Relaxed point defects in Cu4LiBeMg9Al5Te20 (P1)

Each is one defect in a periodic cell, named by the atoms that it adds and removes. Nearby atoms may have rearranged, and its site needn't be the most stable one. Unless it was free, the lattice is the bulk crystal's, which may come from another functional.

Te in place of one Be atom (Al10BeCu8Li2Mg18Te41, charge +1, atomic moments summing to 0.6 μB), loosely relaxed in r2SCAN+rVV10:
80
Lattice="-0.0036 0.0023 -12.2906 -13.9016 0.0103 -0.0028 -0.0103 13.9193 -0.0039" pbc="T T T"
Li -8.431 11.293 -12.284
Mg -4.168 12.537 -12.293
Te -7.134 7.526 -11.912
Te -11.922 0.694 -10.79
Te -7.481 1.961 -10.816
Te -3.585 3.464 -10.79
Te -1.938 13.159 -10.804
Te -13.124 4.739 -10.714
Te -9.413 6.203 -10.676
Te -4.476 7.652 -10.714
Te -0.787 9.152 -10.722
Te -10.366 10.362 -10.687
Te -6.342 11.88 -10.737
Mg -2.723 1.342 -9.185
Al -12.503 2.672 -9.188
Mg -8.295 4.063 -9.226
Al -4.14 5.478 -9.232
Mg -13.893 6.961 -9.226
Mg -5.557 9.744 -9.171
Al -1.387 11.195 -9.165
Al -6.93 13.901 -9.187
Al -9.826 8.338 -9.142
Mg -11.165 12.527 -9.119
Te -10.475 3.335 -7.669
Te -6.201 5.021 -7.697
Te -2.14 6.11 -7.696
Te -7.721 8.864 -7.668
Te -4.903 0.604 -7.639
Te -0.54 1.933 -7.564
Te -11.837 7.826 -7.575
Te -3.41 10.585 -7.626
Te -8.967 13.354 -7.628
Te -13.348 11.878 -7.506
Cu -6.934 6.947 -6.15
Mg -2.754 8.33 -6.167
Cu -4.041 12.604 -6.174
Be -13.911 13.895 -6.178
Cu -9.843 1.363 -6.146
Mg -5.609 2.805 -6.128
Li -1.373 4.063 -6.148
Mg -11.104 5.563 -6.146
Cu -12.573 9.844 -6.146
Mg -8.297 11.118 -6.149
Te -11.906 0.572 -4.827
Te -2.018 13.36 -4.791
Te -7.863 2.15 -4.667
Te -4.977 7.675 -4.656
Te -10.567 10.498 -4.685
Te -6.021 11.817 -4.716
Te -3.429 3.434 -4.561
Te -13.29 4.956 -4.593
Te -8.868 6.175 -4.644
Te -0.565 8.983 -4.621
Mg -6.947 0.013 -3.157
Mg -9.823 8.293 -3.166
Al -5.467 9.769 -3.191
Mg -1.379 11.188 -3.152
Al -11.214 12.551 -3.194
Al -2.727 1.376 -3.127
Mg -12.522 2.725 -3.145
Al -13.892 6.974 -3.063
Al -8.354 4.157 -3.048
Mg -4.215 5.581 -2.99
Te -7.669 9.437 -1.82
Te -9.191 13.22 -1.688
Te -4.785 0.8 -1.583
Te -3.504 10.328 -1.551
Te -0.734 1.929 -1.52
Te -10.422 3.603 -1.536
Te -2.015 6.401 -1.493
Te -11.881 7.526 -1.474
Te -13.163 11.974 -1.546
Te -6.352 4.709 -1.432
Cu -5.529 2.733 -0.051
Cu -2.636 8.428 -0.055
Mg -9.74 1.412 -0.019
Mg -1.385 4.149 -0.028
Cu -11.26 5.494 -0.025
Mg -12.515 9.782 -0.014
Cu -13.886 13.913 -0.02

Li in place of one Te atom (Al10Be2Cu8Li3Mg18Te39, charge +1), relaxed in r2SCAN+rVV10:
80
Lattice="-0.0036 0.0023 -12.2906 -13.9016 0.0103 -0.0028 -0.0103 13.9193 -0.0039" pbc="T T T"
Cu -11.102 5.699 -12.263
Be -6.923 6.997 -12.287
Cu -5.463 3.012 -12.167
Te -9.007 6.488 -10.959
Te -4.924 7.602 -10.89
Te -11.971 0.765 -10.847
Te -7.47 2.094 -10.795
Te -13.074 4.813 -10.775
Te -0.972 9.172 -10.754
Te -6.425 11.999 -10.817
Te -1.976 13.23 -10.826
Te -10.472 10.443 -10.748
Te -3.534 3.759 -10.567
Mg -13.626 7.139 -9.445
Mg -8.262 4.328 -9.333
Al -9.682 8.427 -9.277
Mg -5.607 9.809 -9.341
Al -6.962 0.066 -9.205
Mg -2.849 1.419 -9.243
Al -12.454 2.765 -9.227
Al -1.457 11.247 -9.173
Mg -11.191 12.607 -9.152
Al -3.935 5.954 -8.93
Te -10.416 3.426 -7.737
Te -6.173 5.1 -7.686
Te -11.711 7.881 -7.656
Te -7.695 8.984 -7.671
Te -3.475 10.533 -7.674
Te -4.94 0.569 -7.615
Te -0.581 2.026 -7.647
Te -9.009 13.44 -7.63
Te -13.377 11.909 -7.523
Li -1.725 4.489 -6.699
Mg -2.907 7.936 -6.711
Be -0.033 0.004 -6.228
Mg -5.684 2.839 -6.199
Mg -11.109 5.6 -6.174
Cu -6.994 6.994 -6.156
Cu -9.829 1.484 -6.134
Cu -12.6 9.836 -6.141
Mg -8.35 11.195 -6.143
Cu -4.154 12.505 -6.134
Li -0.786 2.355 -4.86
Te -0.738 8.821 -4.914
Te -11.943 0.674 -4.843
Te -13.414 4.931 -4.753
Te -4.952 7.702 -4.753
Te -2.09 13.408 -4.825
Te -7.861 2.236 -4.591
Te -3.437 3.476 -4.644
Te -8.93 6.272 -4.619
Te -10.603 10.514 -4.647
Te -6.111 11.791 -4.59
Mg -1.414 11.072 -3.351
Al -0.078 6.977 -3.154
Al -11.27 12.591 -3.199
Mg -6.961 0.07 -3.087
Al -2.863 1.387 -3.089
Mg -12.363 2.873 -3.09
Al -5.514 9.683 -3.111
Al -8.305 4.301 -3.003
Mg -4.23 5.661 -3.024
Mg -9.712 8.399 -3.011
Te -9.23 13.189 -1.676
Te -0.749 2.021 -1.623
Te -11.959 7.571 -1.563
Te -3.483 10.373 -1.606
Te -13.284 11.985 -1.638
Te -4.839 0.98 -1.46
Te -10.347 3.707 -1.456
Te -2.048 6.454 -1.5
Te -7.445 8.948 -1.449
Te -6.345 4.968 -1.334
Cu -0.034 0.036 -0.102
Li -8.428 11.113 -0.109
Mg -4.192 12.571 -0.058
Mg -9.696 1.424 -0.006
Mg -1.438 4.202 -0.01
Cu -2.933 8.407 -0.018
Mg -12.646 9.798 -0.049

Li in place of one Te atom (Al10Be2Cu8Li3Mg18Te39, charge +3), relaxed in r2SCAN+rVV10:
80
Lattice="-0.0036 0.0023 -12.2906 -13.9016 0.0103 -0.0028 -0.0103 13.9193 -0.0039" pbc="T T T"
Mg -12.642 9.764 -12.257
Cu -0.051 13.903 -12.265
Cu -5.664 2.884 -12.227
Cu -2.97 8.429 -12.23
Te -9.051 6.405 -10.972
Te -5.016 7.493 -10.926
Te -11.898 0.601 -10.804
Te -6.366 11.857 -10.788
Te -2.008 13.175 -10.759
Te -7.624 1.95 -10.709
Te -3.647 3.523 -10.718
Te -13.029 4.761 -10.743
Te -0.982 9.152 -10.745
Te -10.422 10.406 -10.736
Mg -6.939 4.662 -10.494
Al -13.065 2.479 -9.579
Mg -0.104 6.972 -9.29
Al -9.671 8.368 -9.294
Mg -5.593 9.68 -9.256
Al -4.208 5.62 -9.217
Al -6.89 13.813 -9.217
Mg -2.885 1.312 -9.143
Al -1.477 11.172 -9.137
Mg -11.28 12.421 -9.063
Li -8.049 2.462 -7.898
Te -11.799 7.829 -7.844
Te -6.333 4.994 -7.74
Te -2.22 6.209 -7.705
Te -7.734 8.959 -7.655
Te -9.032 13.399 -7.691
Te -3.53 10.585 -7.637
Te -5.013 0.584 -7.526
Te -0.619 1.922 -7.539
Te -13.426 11.798 -7.442
Li -1.435 4.146 -6.213
Cu -6.956 6.999 -6.212
Cu -12.498 9.693 -6.178
Be -0.066 13.816 -6.162
Mg -5.462 2.917 -6.084
Mg -2.809 8.403 -6.112
Mg -8.342 11.171 -6.097
Cu -4.127 12.533 -6.075
Cu -9.658 0.956 -5.744
Mg -11.362 6.371 -5.633
Te -11.966 0.571 -4.804
Te -2.088 13.382 -4.754
Te -7.82 2.312 -4.686
Te -13.388 4.962 -4.558
Te -8.865 6.322 -4.599
Te -5.025 7.671 -4.638
Te -0.55 8.957 -4.627
Te -10.572 10.451 -4.627
Te -6.108 11.772 -4.593
Te -3.375 3.51 -4.472
Mg -6.963 0.066 -3.162
Mg -1.41 11.169 -3.16
Al -11.27 12.518 -3.164
Al -2.79 1.392 -3.058
Mg -12.588 2.73 -3.122
Al -5.566 9.699 -3.059
Al -8.466 4.278 -3.017
Al -0.089 6.971 -2.976
Mg -4.228 5.649 -2.922
Mg -9.696 8.414 -2.908
Te -9.19 13.167 -1.719
Te -3.533 10.344 -1.552
Te -4.881 0.929 -1.51
Te -0.778 1.943 -1.467
Te -10.478 3.596 -1.536
Te -11.927 7.534 -1.453
Te -13.225 11.977 -1.521
Te -2.09 6.466 -1.377
Te -7.48 9.024 -1.377
Te -6.476 4.933 -1.346
Mg -9.754 1.382 -0.098
Be -7.07 7.029 -0.061
Li -8.438 11.185 -0.066
Mg -4.195 12.576 -0.055
Mg -1.419 4.191 -0.008
Cu -11.084 5.568 -0.029

Li in place of one Te atom (Al10Be2Cu8Li3Mg18Te39, charge -1), loosely relaxed in r2SCAN+rVV10:
80
Lattice="-0.0036 0.0023 -12.2906 -13.9016 0.0103 -0.0028 -0.0103 13.9193 -0.0039" pbc="T T T"
Mg -12.572 9.73 -12.284
Cu -13.864 0.053 -12.236
Mg -9.721 1.396 -12.216
Cu -5.62 2.844 -12.243
Mg -1.273 4.208 -12.219
Cu -11.128 5.507 -12.117
Te -4.931 7.523 -10.988
Te -8.927 6.388 -10.911
Te -3.567 3.503 -10.795
Te -0.906 9.125 -10.754
Te -1.971 13.181 -10.789
Te -11.912 0.767 -10.673
Te -10.393 10.398 -10.709
Te -6.387 11.976 -10.739
Te -7.565 2.174 -10.632
Te -13.009 4.598 -10.545
Al -4.231 5.571 -9.317
Li -11.007 5.676 -9.339
Mg -13.874 6.941 -9.301
Al -9.668 8.366 -9.254
Mg -5.571 9.717 -9.32
Al -6.957 0.085 -9.169
Al -1.409 11.18 -9.169
Mg -2.716 1.387 -9.145
Mg -11.179 12.538 -9.132
Mg -8.62 4.223 -8.828
Al -11.886 2.199 -8.322
Te -2.185 6.162 -7.785
Te -6.189 5.059 -7.669
Te -11.676 7.702 -7.656
Te -7.663 8.942 -7.655
Te -3.473 10.56 -7.671
Te -4.918 0.593 -7.591
Te -9.008 13.445 -7.604
Te -0.567 1.882 -7.477
Te -13.368 11.848 -7.491
Cu -10.307 1.603 -6.608
Mg -10.624 4.953 -6.593
Mg -2.742 8.337 -6.18
Cu -12.496 9.766 -6.217
Mg -5.679 2.831 -6.122
Li -1.356 4.109 -6.141
Cu -6.926 6.981 -6.104
Mg -8.324 11.176 -6.147
Cu -4.135 12.526 -6.115
Be -0.116 13.856 -6.084
Te -11.95 0.551 -4.794
Te -8.1 2.256 -4.815
Te -13.056 4.942 -4.783
Te -8.934 6.227 -4.675
Te -0.501 8.941 -4.654
Te -2.107 13.295 -4.701
Te -3.465 3.433 -4.55
Te -4.946 7.705 -4.62
Te -10.545 10.468 -4.635
Te -6.109 11.774 -4.589
Mg -7.053 0.133 -3.246
Al -11.214 12.547 -3.158
Al -2.788 1.384 -3.072
Mg -12.53 2.765 -3.15
Al -8.4 4.246 -3.057
Al -13.766 6.883 -3.144
Mg -1.352 11.118 -3.109
Mg -9.735 8.308 -3.038
Al -5.552 9.702 -3.041
Mg -4.2 5.589 -2.948
Te -9.161 13.187 -1.653
Te -4.91 0.89 -1.566
Te -0.752 1.962 -1.498
Te -10.416 3.597 -1.486
Te -1.926 6.382 -1.527
Te -3.515 10.336 -1.515
Te -13.164 11.988 -1.483
Te -6.409 4.877 -1.375
Te -11.853 7.472 -1.435
Te -7.504 8.921 -1.436
Be -6.935 6.925 -0.07
Li -8.375 11.116 -0.07
Cu -2.84 8.326 -0.027
Mg -4.208 12.594 -0.033

Li in place of one Te atom (Al10Be2Cu8Li3Mg18Te39, charge -3, atomic moments summing to 0.7 μB), loosely relaxed in r2SCAN+rVV10:
80
Lattice="-0.0036 0.0023 -12.2906 -13.9016 0.0103 -0.0028 -0.0103 13.9193 -0.0039" pbc="T T T"
Cu -5.553 2.826 -12.262
Cu -2.906 8.375 -12.269
Mg -4.174 12.587 -12.277
Cu -13.815 0.074 -12.209
Mg -9.767 1.355 -12.235
Cu -11.12 5.6 -12.188
Mg -12.578 9.752 -12.24
Te -4.974 7.515 -10.951
Te -8.979 6.347 -10.876
Te -3.556 3.481 -10.756
Te -13.17 4.82 -10.821
Te -1.951 13.228 -10.76
Te -11.919 0.897 -10.654
Te -7.506 2.057 -10.745
Te -0.939 9.162 -10.737
Te -6.37 11.909 -10.74
Te -10.42 10.433 -10.65
Li -11.146 5.394 -9.293
Al -4.293 5.535 -9.29
Mg -0.018 6.949 -9.308
Al -9.735 8.322 -9.26
Mg -5.589 9.684 -9.267
Al -6.942 0.038 -9.182
Al -1.395 11.221 -9.159
Mg -11.176 12.687 -9.149
Mg -2.572 1.44 -9.038
Mg -8.826 3.794 -8.811
Al -11.403 2.752 -8.334
Te -6.337 4.966 -7.754
Te -2.234 6.148 -7.771
Te -11.699 7.613 -7.662
Te -7.715 8.912 -7.651
Te -3.466 10.568 -7.66
Te -4.884 0.597 -7.62
Te -8.98 13.514 -7.572
Te -0.336 1.95 -7.527
Te -13.333 11.848 -7.502
Cu -10.056 1.965 -6.466
Mg -10.742 4.588 -6.357
Cu -12.485 9.715 -6.267
Li -1.331 4.055 -6.184
Cu -6.988 6.894 -6.161
Mg -2.758 8.33 -6.174
Mg -8.338 11.201 -6.196
Be -0.001 0.007 -6.133
Mg -5.665 2.826 -6.139
Cu -4.119 12.551 -6.11
Te -11.839 0.534 -4.814
Te -2.046 13.327 -4.754
Te -7.931 2.199 -4.652
Te -13.164 4.987 -4.696
Te -8.967 6.154 -4.679
Te -5.011 7.694 -4.677
Te -0.522 8.974 -4.669
Te -10.541 10.445 -4.667
Te -3.452 3.439 -4.572
Te -6.109 11.764 -4.602
Mg -12.49 2.752 -3.203
Al -11.25 12.514 -3.167
Mg -6.993 0.066 -3.135
Al -2.736 1.38 -3.107
Al -13.848 6.93 -3.101
Mg -9.739 8.281 -3.094
Al -5.582 9.683 -3.057
Mg -1.364 11.152 -3.131
Al -8.371 4.227 -3.011
Mg -4.255 5.592 -3.004
Te -4.815 0.864 -1.55
Te -9.179 13.126 -1.648
Te -0.723 1.963 -1.528
Te -10.413 3.606 -1.485
Te -2.06 6.468 -1.549
Te -11.873 7.558 -1.479
Te -3.54 10.348 -1.538
Te -13.197 11.974 -1.467
Te -7.526 8.892 -1.442
Te -6.392 4.883 -1.339
Mg -1.39 4.243 -0.056
Be -6.995 6.91 -0.013
Li -8.406 11.076 -0.048

Li in place of one Te atom (Al10Be2Cu8Li3Mg18Te39, charge -2, atomic moments summing to 0.3 μB), loosely relaxed in r2SCAN+rVV10:
80
Lattice="-0.0036 0.0023 -12.2906 -13.9016 0.0103 -0.0028 -0.0103 13.9193 -0.0039" pbc="T T T"
Mg -9.749 1.328 -12.272
Cu -2.912 8.384 -12.266
Mg -4.161 12.6 -12.276
Cu -11.16 5.592 -12.187
Mg -12.591 9.761 -12.234
Cu -13.778 0.098 -12.148
Te -4.989 7.518 -10.963
Te -7.429 1.973 -10.864
Te -9.013 6.411 -10.925
Te -3.552 3.477 -10.755
Te -13.138 4.788 -10.745
Te -0.948 9.166 -10.734
Te -10.422 10.442 -10.653
Te -6.353 11.905 -10.731
Te -1.933 13.246 -10.74
Te -11.84 0.947 -10.584
Mg -8.696 3.941 -9.295
Al -4.343 5.524 -9.318
Mg -0.054 6.951 -9.298
Mg -5.583 9.682 -9.258
Al -6.906 0.035 -9.173
Li -11.142 5.448 -9.231
Al -9.762 8.358 -9.23
Al -1.396 11.224 -9.149
Mg -11.154 12.676 -9.12
Mg -2.487 1.479 -9.018
Al -11.089 2.73 -8.348
Te -6.406 4.943 -7.776
Te -2.297 6.135 -7.785
Te -3.463 10.569 -7.652
Te -4.841 0.612 -7.628
Te -11.727 7.624 -7.645
Te -7.724 8.912 -7.649
Te -8.953 13.517 -7.558
Te -0.201 2.003 -7.535
Te -13.329 11.858 -7.498
Cu -10.137 1.858 -6.306
Cu -12.506 9.727 -6.251
Mg -5.685 2.81 -6.151
Li -1.367 4.041 -6.214
Mg -10.931 4.513 -6.195
Cu -7.019 6.884 -6.173
Mg -2.783 8.322 -6.172
Mg -8.339 11.194 -6.186
Be -13.89 0.039 -6.147
Cu -4.111 12.561 -6.114
Te -2.033 13.347 -4.774
Te -11.88 0.522 -4.746
Te -7.976 2.206 -4.676
Te -9.021 6.107 -4.732
Te -5.039 7.671 -4.682
Te -0.544 8.979 -4.661
Te -10.554 10.441 -4.669
Te -3.474 3.438 -4.581
Te -13.28 4.96 -4.615
Te -6.102 11.752 -4.623
Mg -7.006 0.05 -3.177
Al -2.732 1.386 -3.119
Mg -12.534 2.737 -3.121
Al -13.87 6.968 -3.066
Mg -9.757 8.257 -3.124
Al -5.582 9.678 -3.068
Mg -1.367 11.178 -3.127
Al -11.238 12.487 -3.141
Al -8.387 4.228 -3.014
Mg -4.239 5.592 -3
Te -9.161 13.098 -1.655
Te -4.818 0.844 -1.599
Te -0.757 1.959 -1.474
Te -10.417 3.606 -1.471
Te -2.058 6.466 -1.517
Te -11.877 7.561 -1.471
Te -7.544 8.88 -1.474
Te -3.544 10.349 -1.541
Te -6.397 4.881 -1.358
Te -13.193 12.006 -1.438
Cu -5.478 2.821 -0.046
Mg -1.365 4.258 -0.011
Be -6.98 6.921 -0.046
Li -8.385 11.058 -0.037

Li in place of one Te atom (Al10Be2Cu8Li3Mg18Te39, charge -4, atomic moments summing to 0.3 μB), loosely relaxed in r2SCAN+rVV10:
80
Lattice="-0.0036 0.0023 -12.2906 -13.9016 0.0103 -0.0028 -0.0103 13.9193 -0.0039" pbc="T T T"
Cu -13.832 0.056 -12.262
Be -6.988 6.933 -12.28
Cu -2.893 8.371 -12.281
Mg -4.171 12.564 -12.277
Mg -9.8 1.361 -12.218
Cu -5.58 2.842 -12.209
Cu -11.09 5.643 -12.227
Mg -12.57 9.748 -12.241
Te -13.157 4.879 -10.871
Te -8.967 6.388 -10.895
Te -4.947 7.529 -10.94
Te -3.544 3.503 -10.753
Te -6.382 11.901 -10.755
Te -1.957 13.219 -10.774
Te -11.987 0.911 -10.686
Te -7.55 2.07 -10.715
Te -0.934 9.162 -10.737
Te -10.433 10.467 -10.64
Li -11.081 5.313 -9.312
Al -4.238 5.561 -9.255
Mg -13.861 6.982 -9.308
Al -9.718 8.341 -9.281
Mg -5.594 9.688 -9.269
Al -6.979 0.025 -9.194
Al -1.398 11.224 -9.163
Mg -11.213 12.735 -9.157
Mg -2.681 1.404 -9.059
Mg -8.858 3.571 -8.507
Al -11.615 2.759 -8.266
Te -6.317 4.982 -7.794
Te -2.151 6.164 -7.76
Te -11.657 7.619 -7.672
Te -3.474 10.577 -7.662
Te -4.947 0.588 -7.61
Te -7.707 8.913 -7.648
Te -9.005 13.498 -7.583
Te -0.506 1.895 -7.513
Te -13.341 11.849 -7.501
Cu -10.008 1.996 -6.591
Mg -10.639 4.585 -6.421
Cu -12.461 9.71 -6.286
Li -1.318 4.059 -6.16
Cu -6.975 6.876 -6.173
Mg -2.745 8.335 -6.184
Mg -8.334 11.203 -6.204
Mg -5.694 2.855 -6.142
Cu -4.138 12.553 -6.106
Be -0.045 13.912 -6.125
Te -11.83 0.543 -4.86
Te -13.093 4.982 -4.75
Te -5 7.698 -4.686
Te -0.506 8.965 -4.688
Te -10.532 10.449 -4.67
Te -2.067 13.313 -4.735
Te -7.876 2.171 -4.57
Te -3.463 3.441 -4.572
Te -8.93 6.157 -4.65
Te -6.119 11.778 -4.582
Mg -12.453 2.757 -3.239
Al -11.272 12.528 -3.188
Al -2.744 1.385 -3.102
Al -13.837 6.899 -3.134
Mg -9.71 8.291 -3.094
Al -5.576 9.686 -3.066
Mg -1.361 11.127 -3.149
Mg -6.969 0.065 -3.048
Al -8.341 4.219 -2.989
Mg -4.263 5.594 -3
Te -0.705 1.97 -1.563
Te -2.058 6.465 -1.565
Te -3.529 10.343 -1.551
Te -9.211 13.129 -1.635
Te -4.789 0.878 -1.492
Te -10.405 3.614 -1.483
Te -11.868 7.582 -1.513
Te -13.209 11.947 -1.486
Te -7.508 8.909 -1.438
Te -6.382 4.9 -1.306
Mg -1.379 4.238 -0.07
Li -8.43 11.08 -0.053

Cu in place of one Te atom (Al10Be2Cu9Li2Mg18Te39, charge +3), loosely relaxed in r2SCAN+rVV10:
80
Lattice="-0.0036 0.0023 -12.2906 -13.9016 0.0103 -0.0028 -0.0103 13.9193 -0.0039" pbc="T T T"
Cu -13.81 0.03 -12.254
Mg -12.628 9.76 -12.284
Cu -11.063 5.552 -12.183
Cu -2.855 8.372 -12.218
Cu -5.358 3.071 -12.024
Te -4.99 7.409 -10.961
Te -8.985 6.405 -10.889
Te -11.829 0.692 -10.768
Te -7.431 2.065 -10.755
Te -6.376 11.989 -10.832
Te -1.865 13.079 -10.809
Te -13.007 4.642 -10.712
Te -0.911 9.029 -10.656
Te -10.449 10.374 -10.681
Te -3.166 3.405 -10.609
Al -5.164 4.886 -10.17
Mg -13.231 7.091 -9.611
Mg -8.559 4.147 -9.279
Mg -5.561 9.879 -9.327
Al -6.909 0.014 -9.162
Al -9.668 8.373 -9.243
Mg -2.695 1.112 -9.067
Al -12.472 2.598 -9.122
Al -1.294 11.156 -9.133
Mg -11.138 12.529 -9.078
Cu -6.078 7.28 -8.622
Te -6.262 4.83 -7.779
Te -3.421 10.545 -7.719
Te -4.908 0.491 -7.554
Te -10.505 3.301 -7.569
Te -11.616 7.818 -7.571
Te -7.669 9.049 -7.648
Te -8.937 13.363 -7.606
Te -0.527 1.876 -7.514
Te -13.304 11.863 -7.45
Cu -6.929 6.963 -6.282
Li -1.33 4.031 -6.15
Cu -12.406 9.846 -6.16
Cu -9.778 1.332 -6.069
Mg -11.063 5.547 -6.071
Cu -4.038 12.45 -6.086
Be -13.887 13.865 -6.083
Mg -5.574 2.679 -6.039
Mg -8.226 11.279 -5.963
Mg -2.835 8.816 -5.734
Te -11.855 0.536 -4.777
Te -2.03 13.335 -4.725
Te -7.814 2.125 -4.563
Te -3.403 3.469 -4.565
Te -13.305 4.992 -4.582
Te -8.783 6.185 -4.644
Te -5.003 7.627 -4.646
Te -0.408 9.012 -4.594
Te -10.465 10.454 -4.595
Te -5.967 11.762 -4.488
Mg -12.445 2.738 -3.156
Al -2.705 1.404 -3.078
Mg -1.341 11.187 -3.059
Al -11.155 12.526 -3.134
Mg -6.853 0.042 -2.981
Al -8.3 4.175 -2.999
Al -13.866 6.984 -2.989
Mg -9.705 8.278 -3.026
Al -5.561 9.639 -2.989
Mg -4.178 5.569 -2.946
Te -9.118 13.132 -1.617
Te -0.65 1.917 -1.538
Te -10.368 3.638 -1.503
Te -3.512 10.3 -1.482
Te -13.127 11.992 -1.494
Te -4.743 1.031 -1.416
Te -2.029 6.453 -1.446
Te -11.853 7.503 -1.405
Te -7.539 8.94 -1.406
Te -6.353 4.929 -1.293
Mg -1.225 4.188 -0.139
Be -7.026 6.984 -0.057
Mg -9.654 1.403 -0.044
Li -8.443 11.086 -0.023
Mg -4.131 12.608 -0.032

Cu in place of one Te atom (Al10Be2Cu9Li2Mg18Te39, charge -3), loosely relaxed in r2SCAN+rVV10:
80
Lattice="-0.0036 0.0023 -12.2906 -13.9016 0.0103 -0.0028 -0.0103 13.9193 -0.0039" pbc="T T T"
Mg -1.195 4.117 -12.281
Be -6.952 6.945 -12.269
Mg -4.213 12.55 -12.274
Cu -11.052 5.556 -12.223
Mg -12.569 9.691 -12.216
Te -12.041 0.671 -10.99
Te -7.512 2.17 -10.872
Te -8.952 6.381 -10.901
Te -4.931 7.582 -10.946
Te -3.498 3.524 -10.788
Te -1.962 13.172 -10.824
Te -12.936 4.665 -10.665
Te -0.902 9.047 -10.717
Te -6.451 11.996 -10.744
Te -10.437 10.405 -10.607
Al -4.182 5.608 -9.313
Mg -5.629 9.756 -9.298
Al -7.073 0.178 -9.245
Mg -13.735 6.888 -9.233
Al -9.704 8.298 -9.222
Al -1.385 11.162 -9.216
Mg -11.227 12.701 -9.181
Mg -2.778 1.351 -9.137
Al -12.109 2.539 -8.99
Mg -8.691 4.153 -8.986
Te -6.228 5.118 -7.784
Te -2.126 6.163 -7.789
Cu -10.196 2.612 -7.709
Te -3.478 10.592 -7.714
Te -9.184 13.899 -7.653
Te -5.024 0.621 -7.64
Te -0.567 1.836 -7.598
Te -11.578 7.5 -7.597
Te -7.733 9.086 -7.623
Te -13.334 11.764 -7.539
Mg -10.643 4.651 -6.313
Cu -12.433 9.61 -6.288
Mg -8.458 11.473 -6.252
Mg -5.741 2.903 -6.202
Li -1.352 4.036 -6.203
Cu -6.923 7.045 -6.186
Mg -2.734 8.353 -6.229
Cu -4.195 12.559 -6.172
Be -0.085 13.812 -6.205
Cu -10.235 2.227 -5.365
Te -11.958 0.337 -4.8
Te -13.216 5.106 -4.775
Te -2.118 13.323 -4.809
Te -8.846 6.192 -4.674
Te -4.935 7.71 -4.666
Te -0.53 9.003 -4.691
Te -10.504 10.388 -4.689
Te -3.493 3.457 -4.628
Te -6.155 11.769 -4.633
Te -7.761 2.164 -4.453
Mg -12.269 2.847 -3.546
Al -2.718 1.419 -3.171
Mg -1.439 11.151 -3.196
Al -11.292 12.374 -3.156
Al -13.878 6.969 -3.11
Mg -9.695 8.251 -3.073
Al -5.595 9.686 -3.079
Al -8.28 4.275 -2.988
Mg -4.169 5.6 -2.988
Mg -6.921 13.912 -3.004
Te -0.605 2.015 -1.745
Te -9.224 13.088 -1.666
Te -10.392 3.634 -1.572
Te -3.553 10.336 -1.551
Te -4.715 0.871 -1.519
Te -1.973 6.384 -1.465
Te -11.865 7.513 -1.479
Te -13.259 11.826 -1.514
Te -7.512 8.917 -1.426
Te -6.32 4.954 -1.329
Cu -0.093 0.008 -0.218
Mg -9.752 1.391 -0.043
Cu -5.485 2.865 -0.018
Cu -2.86 8.351 -0.017
Li -8.453 11.072 -0.032

Cu in place of one Te atom (Al10Be2Cu9Li2Mg18Te39, charge +2, atomic moments summing to 0.5 μB), relaxed in r2SCAN+rVV10:
80
Lattice="-0.0036 0.0023 -12.2906 -13.9016 0.0103 -0.0028 -0.0103 13.9193 -0.0039" pbc="T T T"
Mg -12.607 9.777 -12.283
Cu -13.828 0.032 -12.25
Cu -11.051 5.553 -12.169
Cu -2.826 8.389 -12.232
Cu -5.374 3.015 -12.057
Te -4.962 7.494 -10.96
Te -8.967 6.393 -10.875
Te -11.839 0.688 -10.764
Te -6.371 11.987 -10.828
Te -1.881 13.103 -10.792
Te -7.433 2.027 -10.749
Te -13.021 4.636 -10.733
Te -0.888 9.054 -10.665
Te -10.427 10.379 -10.679
Te -3.274 3.519 -10.539
Al -5.487 4.88 -10.258
Mg -13.204 7.096 -9.651
Mg -5.536 9.825 -9.405
Mg -8.392 4.17 -9.228
Al -9.645 8.365 -9.245
Al -6.924 13.921 -9.159
Mg -2.724 1.21 -9.118
Al -12.458 2.615 -9.127
Al -1.301 11.169 -9.131
Mg -11.123 12.533 -9.078
Cu -6.022 7.186 -8.627
Te -7.623 9.023 -7.676
Te -3.433 10.536 -7.739
Te -4.896 0.484 -7.561
Te -10.463 3.321 -7.61
Te -6.189 4.829 -7.614
Te -11.614 7.819 -7.584
Te -8.935 13.354 -7.582
Te -0.523 1.881 -7.532
Te -13.298 11.862 -7.456
Cu -6.931 6.947 -6.271
Li -1.34 4.029 -6.16
Cu -12.411 9.84 -6.162
Cu -9.786 1.359 -6.084
Mg -11.062 5.54 -6.088
Cu -4.042 12.437 -6.094
Be -13.882 13.873 -6.1
Mg -5.567 2.643 -5.995
Mg -8.224 11.224 -5.996
Mg -2.866 8.875 -5.696
Te -11.858 0.555 -4.78
Te -2.018 13.324 -4.745
Te -13.305 4.992 -4.59
Te -8.82 6.212 -4.634
Te -5.012 7.635 -4.631
Te -0.411 9 -4.593
Te -10.469 10.454 -4.594
Te -7.833 2.125 -4.546
Te -3.384 3.45 -4.547
Te -5.98 11.748 -4.504
Al -2.693 1.378 -3.078
Mg -12.452 2.75 -3.139
Mg -1.321 11.192 -3.071
Al -11.15 12.538 -3.144
Mg -6.855 0.031 -2.992
Al -8.297 4.203 -3.006
Al -13.875 6.97 -2.979
Mg -9.715 8.287 -3.006
Al -5.565 9.641 -2.983
Mg -4.186 5.563 -2.945
Te -9.123 13.137 -1.614
Te -0.659 1.925 -1.522
Te -10.363 3.641 -1.501
Te -3.492 10.306 -1.508
Te -13.12 12.003 -1.496
Te -4.728 0.981 -1.446
Te -2.028 6.434 -1.436
Te -11.862 7.504 -1.391
Te -7.538 8.934 -1.404
Te -6.355 4.914 -1.314
Mg -1.327 4.153 -0.065
Mg -9.657 1.407 -0.025
Be -6.982 6.98 -0.035
Li -8.424 11.087 -0.029
Mg -4.127 12.591 -0.034
